Relaxed structures from a DFT study of the etch step (*O)3Si(OH) + HF(g) → (*O)2SiF(OH) + *OH (HF breaking the Si-O back bond, with a neighbouring group of the surface as the proton's relay) on amorphous SiO2 with 4.1 OH per nm²

They can include metastable forms and reference structures, such as a clean host or a free molecule. Learned potentials proposed many of the starting structures, and made any amorphous part.

A slab (FH13O60Si29), relaxed in r2SCAN+rVV10 with the first 34 atoms held:
103
Lattice="12.0481 0 0 -0.1842 12.0409 0 0 0 25" pbc="T T F"
H 6.495 8.504 6
H 1.397 2.37 6.221
H 5.891 4.253 6.189
H 11.44 11.547 6.235
O 0.269 11.591 6.618
O 0.771 2.226 6.933
O 8.161 3.645 7.092
H 10.633 4.226 7.212
Si 6.606 3.958 7.436
Si 6.571 8.685 7.449
Si 0.771 0.764 7.654
O 7.192 10.182 7.744
H 2.94 4.14 7.884
Si 9.444 3.98 8.027
O 5.941 2.668 8.148
O 7.549 7.546 8.092
O 5.076 8.57 8.086
O 2.237 0.405 8.21
O 6.488 5.182 8.481
O 9.145 0.083 8.704
O 11.695 0.874 8.784
O 9.067 5.368 8.81
O 3.884 10.753 8.875
O 9.703 2.679 8.951
Si 7.654 6.183 8.968
Si 7.948 10.878 9.001
Si 3.326 0.06 9.347
Si 10.2 1.178 9.301
Si 4.285 9.267 9.312
O 8.806 9.659 9.647
O 2.968 8.441 9.835
O 6.863 11.426 10.101
O 5.329 9.28 10.562
O 2.308 11.819 10.685
Si 3.003 4.298 9.33
O 2.999 5.894 9.455
O 4.472 1.165 9.661
Si 5.357 2.52 9.667
O 4.375 3.75 9.985
O 1.795 3.596 10.156
O 7.334 6.429 10.538
Si 2.846 7.02 10.574
O 6.517 2.634 10.816
O 10.326 1.088 10.904
Si 9.212 9.484 11.212
O 1.409 6.789 11.288
O 10.692 10.026 11.479
O 11.732 3.25 11.567
O 4.143 7.018 11.564
Si 1.301 3.315 11.678
O 9.01 7.976 11.729
Si 7.103 11.478 11.7
O 9.034 3.175 11.772
Si 10.444 2.351 11.923
Si 4.959 8.393 11.906
Si 7.601 2.442 12.007
Si 7.668 7.092 11.968
Si 2.02 0.293 12.143
O 7.915 0.862 12.075
O 8.198 10.376 12.102
O 1.979 1.927 12.217
O 0.331 11.828 12.373
O 6.408 7.993 12.494
O 1.69 4.578 12.645
O 5.855 11.251 12.702
Si 1.169 6.127 12.76
O 3.947 9.241 12.832
Si 11.437 10.6 12.795
O 7.968 6.047 13.159
O 0.268 9.348 13.303
O 2.778 11.624 13.262
O 10.674 1.816 13.417
O 11.706 6.156 13.356
O 7.139 2.777 13.537
O 1.952 7.186 13.727
Si 3.357 10.262 13.945
O 10.365 11.221 13.87
Si 5.949 11.198 14.346
Si 1.156 8.48 14.353
Si 10.296 0.678 14.497
H 8.026 10.363 14.468
Si 8.251 6.372 14.738
Si 7.348 1.789 14.821
O 7.15 10.223 14.848
O 6.2 0.669 14.885
O 8.73 0.944 14.856
Si 11.303 6.541 14.918
O 9.745 6.948 14.894
O 2.27 9.514 14.881
O 4.578 10.616 14.928
H 7.061 8.268 15.16
O 7.147 7.331 15.391
O 0.106 7.852 15.401
O 8.264 4.974 15.586
O 11.221 0.75 15.812
H 7.47 4.445 15.776
H 9.309 4.016 15.907
O 11.709 5.377 15.938
H 11.229 4.537 15.977
O 7.115 2.751 16.116
F 10.021 3.352 16.087
H 11.113 1.543 16.345
H 6.833 2.333 16.932

A slab (FH13O60Si29), relaxed in r2SCAN+rVV10 with the first 34 atoms held:
103
Lattice="12.0481 0 0 -0.1842 12.0409 0 0 0 25" pbc="T T F"
H 6.495 8.504 6
H 1.397 2.37 6.221
H 5.891 4.253 6.189
H 11.44 11.547 6.235
O 0.269 11.591 6.618
O 0.771 2.226 6.933
O 8.161 3.645 7.092
H 10.633 4.226 7.212
Si 6.606 3.958 7.436
Si 6.571 8.685 7.449
Si 0.771 0.764 7.654
O 7.192 10.182 7.744
H 2.94 4.14 7.884
Si 9.444 3.98 8.027
O 5.941 2.668 8.148
O 7.549 7.546 8.092
O 5.076 8.57 8.086
O 2.237 0.405 8.21
O 6.488 5.182 8.481
O 9.145 0.083 8.704
O 11.695 0.874 8.784
O 9.067 5.368 8.81
O 3.884 10.753 8.875
O 9.703 2.679 8.951
Si 7.654 6.183 8.968
Si 7.948 10.878 9.001
Si 3.326 0.06 9.347
Si 10.2 1.178 9.301
Si 4.285 9.267 9.312
O 8.806 9.659 9.647
O 2.968 8.441 9.835
O 6.863 11.426 10.101
O 5.329 9.28 10.562
O 2.308 11.819 10.685
Si 3.007 4.297 9.331
O 3 5.893 9.466
O 4.47 1.164 9.658
Si 5.36 2.516 9.665
O 4.379 3.748 9.986
O 1.798 3.595 10.154
O 7.313 6.452 10.522
Si 2.847 7.023 10.579
O 6.525 2.616 10.803
O 10.338 1.101 10.903
Si 9.202 9.484 11.214
O 1.409 6.798 11.298
O 10.678 10.033 11.489
O 11.725 3.278 11.555
O 4.14 7.026 11.574
Si 1.294 3.318 11.672
O 9.014 7.972 11.723
Si 7.099 11.484 11.705
O 9.025 3.176 11.784
Si 10.443 2.368 11.92
Si 4.971 8.394 11.913
Si 7.594 2.43 12.008
Si 7.675 7.084 11.955
Si 2.014 0.294 12.139
O 7.947 0.855 12.062
O 8.173 10.357 12.105
O 1.962 1.927 12.214
O 0.331 11.819 12.373
O 6.411 7.961 12.519
O 1.695 4.579 12.644
O 5.856 11.291 12.72
Si 1.173 6.123 12.763
Si 11.423 10.607 12.804
O 3.975 9.246 12.854
O 8.008 5.973 13.064
O 0.242 9.345 13.32
O 2.774 11.626 13.256
O 10.711 1.828 13.405
O 11.713 6.138 13.371
O 7.076 2.749 13.513
O 1.945 7.185 13.741
Si 3.369 10.278 13.949
O 10.356 11.239 13.876
Si 1.152 8.489 14.354
H 7.986 10.293 14.41
Si 5.956 11.239 14.371
Si 10.307 0.705 14.488
Si 8.442 5.981 14.627
Si 7.358 1.832 14.846
O 9.722 6.958 14.836
O 6.218 0.703 14.925
O 8.765 1.026 14.87
Si 11.283 6.553 14.909
O 2.274 9.517 14.875
O 7.138 10.248 14.865
O 4.57 10.662 14.941
O 8.885 4.536 15.121
H 6.908 7.462 15.414
O 0.106 7.849 15.414
O 7.179 6.544 15.531
H 8.338 3.953 15.686
O 11.263 0.775 15.787
O 11.589 5.331 15.929
H 6.113 5.522 16.069
O 7.294 2.768 16.17
H 11.272 1.591 16.291
H 6.515 3.341 16.306
F 5.558 4.794 16.365
H 0.212 5.506 16.591

A slab (FH13O60Si29), relaxed in r2SCAN+rVV10 with the first 34 atoms held:
103
Lattice="12.0481 0 0 -0.1842 12.0409 0 0 0 25" pbc="T T F"
H 6.495 8.504 6
H 1.397 2.37 6.221
H 5.891 4.253 6.189
H 11.44 11.547 6.235
O 0.269 11.591 6.618
O 0.771 2.226 6.933
O 8.161 3.645 7.092
H 10.633 4.226 7.212
Si 6.606 3.958 7.436
Si 6.571 8.685 7.449
Si 0.771 0.764 7.654
O 7.192 10.182 7.744
H 2.94 4.14 7.884
Si 9.444 3.98 8.027
O 5.941 2.668 8.148
O 7.549 7.546 8.092
O 5.076 8.57 8.086
O 2.237 0.405 8.21
O 6.488 5.182 8.481
O 9.145 0.083 8.704
O 11.695 0.874 8.784
O 9.067 5.368 8.81
O 3.884 10.753 8.875
O 9.703 2.679 8.951
Si 7.654 6.183 8.968
Si 7.948 10.878 9.001
Si 3.326 0.06 9.347
Si 10.2 1.178 9.301
Si 4.285 9.267 9.312
O 8.806 9.659 9.647
O 2.968 8.441 9.835
O 6.863 11.426 10.101
O 5.329 9.28 10.562
O 2.308 11.819 10.685
Si 3.021 4.301 9.332
O 3.024 5.896 9.464
O 4.47 1.164 9.657
Si 5.364 2.512 9.667
O 4.39 3.748 9.989
O 1.814 3.608 10.165
O 7.304 6.436 10.528
Si 2.847 7.023 10.577
O 6.526 2.599 10.811
O 10.342 1.086 10.902
Si 9.19 9.443 11.219
O 1.402 6.793 11.276
O 11.723 3.275 11.527
O 10.675 9.964 11.519
O 4.127 7.036 11.59
O 9.039 3.175 11.741
Si 1.289 3.324 11.674
O 8.977 7.933 11.732
Si 7.109 11.476 11.7
Si 10.451 2.364 11.901
Si 4.946 8.417 11.912
Si 7.619 2.423 11.995
Si 7.62 7.072 11.978
Si 1.999 0.288 12.139
O 7.96 0.845 12.075
O 8.179 10.347 12.1
O 1.939 1.924 12.217
O 0.318 11.793 12.354
O 6.391 8.022 12.497
O 1.65 4.589 12.658
Si 1.148 6.147 12.75
O 5.855 11.29 12.7
O 3.946 9.274 12.84
Si 11.42 10.58 12.815
O 7.776 5.985 13.153
O 11.68 6.222 13.328
O 2.751 11.635 13.274
O 10.707 1.843 13.397
O 0.252 9.349 13.376
O 7.176 2.766 13.517
O 1.964 7.185 13.715
O 10.348 11.246 13.867
Si 3.368 10.292 13.959
Si 5.974 11.239 14.346
Si 1.185 8.472 14.381
H 8.035 10.354 14.393
Si 10.35 0.712 14.491
F 9.799 7.538 14.523
Si 7.204 5.935 14.693
Si 7.412 1.839 14.845
O 5.85 5.016 14.818
H 5.024 5.507 14.825
Si 11.135 6.726 14.8
O 7.174 10.251 14.817
O 6.278 0.704 14.888
O 8.83 1.065 14.949
O 2.304 9.504 14.899
O 4.589 10.683 14.927
H 7.098 8.243 15.015
O 6.841 7.366 15.323
O 0.162 7.785 15.431
O 8.322 5.138 15.574
O 11.363 0.762 15.744
H 9.925 5.279 15.841
O 10.881 5.521 15.808
H 8.031 4.271 15.923
H 6.388 3.277 16.135
O 7.229 2.796 16.152
H 11.392 1.549 16.291

A slab (FH13O60Si29), relaxed in r2SCAN+rVV10 with the first 34 atoms held:
103
Lattice="12.0481 0 0 -0.1842 12.0409 0 0 0 25" pbc="T T F"
H 6.495 8.504 6
H 1.397 2.37 6.221
H 5.891 4.253 6.189
H 11.44 11.547 6.235
O 0.269 11.591 6.618
O 0.771 2.226 6.933
O 8.161 3.645 7.092
H 10.633 4.226 7.212
Si 6.606 3.958 7.436
Si 6.571 8.685 7.449
Si 0.771 0.764 7.654
O 7.192 10.182 7.744
H 2.94 4.14 7.884
Si 9.444 3.98 8.027
O 5.941 2.668 8.148
O 7.549 7.546 8.092
O 5.076 8.57 8.086
O 2.237 0.405 8.21
O 6.488 5.182 8.481
O 9.145 0.083 8.704
O 11.695 0.874 8.784
O 9.067 5.368 8.81
O 3.884 10.753 8.875
O 9.703 2.679 8.951
Si 7.654 6.183 8.968
Si 7.948 10.878 9.001
Si 3.326 0.06 9.347
Si 10.2 1.178 9.301
Si 4.285 9.267 9.312
O 8.806 9.659 9.647
O 2.968 8.441 9.835
O 6.863 11.426 10.101
O 5.329 9.28 10.562
O 2.308 11.819 10.685
Si 3.017 4.3 9.331
O 3.02 5.895 9.457
O 4.472 1.164 9.66
Si 5.363 2.514 9.667
O 4.389 3.749 9.99
O 1.814 3.598 10.161
O 7.301 6.437 10.525
Si 2.849 7.02 10.574
O 6.52 2.61 10.824
O 10.329 1.085 10.902
Si 9.195 9.447 11.215
O 1.408 6.782 11.274
O 11.72 3.267 11.52
O 10.681 9.964 11.505
O 4.137 7.028 11.575
Si 1.287 3.317 11.67
O 8.986 7.935 11.711
Si 7.104 11.469 11.701
O 9.036 3.166 11.78
Si 10.454 2.355 11.909
Si 4.951 8.405 11.912
Si 7.611 2.418 12.007
Si 7.636 7.073 11.971
Si 1.998 0.282 12.139
O 7.943 0.843 12.084
O 8.181 10.348 12.102
O 1.937 1.917 12.217
O 0.32 11.782 12.349
O 6.4 8.015 12.501
O 1.653 4.576 12.652
O 5.848 11.29 12.702
Si 1.154 6.134 12.75
O 3.953 9.263 12.842
Si 11.434 10.558 12.805
O 7.83 5.989 13.136
O 11.683 6.201 13.318
O 2.747 11.624 13.272
O 10.734 1.823 13.396
O 0.265 9.325 13.354
O 7.138 2.757 13.539
O 1.966 7.172 13.712
O 10.368 11.215 13.865
H 5.739 4.387 14.014
Si 3.354 10.275 13.957
Si 5.952 11.227 14.348
F 9.816 7.598 14.444
Si 1.183 8.448 14.378
H 7.992 10.272 14.383
Si 10.362 0.681 14.474
O 5.742 5.164 14.581
Si 7.172 5.941 14.65
Si 7.415 1.794 14.848
Si 11.105 6.734 14.769
O 7.135 10.23 14.824
O 6.253 0.692 14.908
O 8.822 1.012 14.874
O 2.291 9.493 14.899
O 4.567 10.678 14.931
H 6.892 8.218 14.953
O 6.972 7.355 15.371
O 0.15 7.766 15.419
O 8.225 5.103 15.578
O 11.337 0.747 15.755
H 9.819 5.308 15.803
O 10.78 5.544 15.771
H 7.896 4.257 15.935
O 7.313 2.703 16.199
H 11.39 1.56 16.262
H 6.448 2.769 16.612
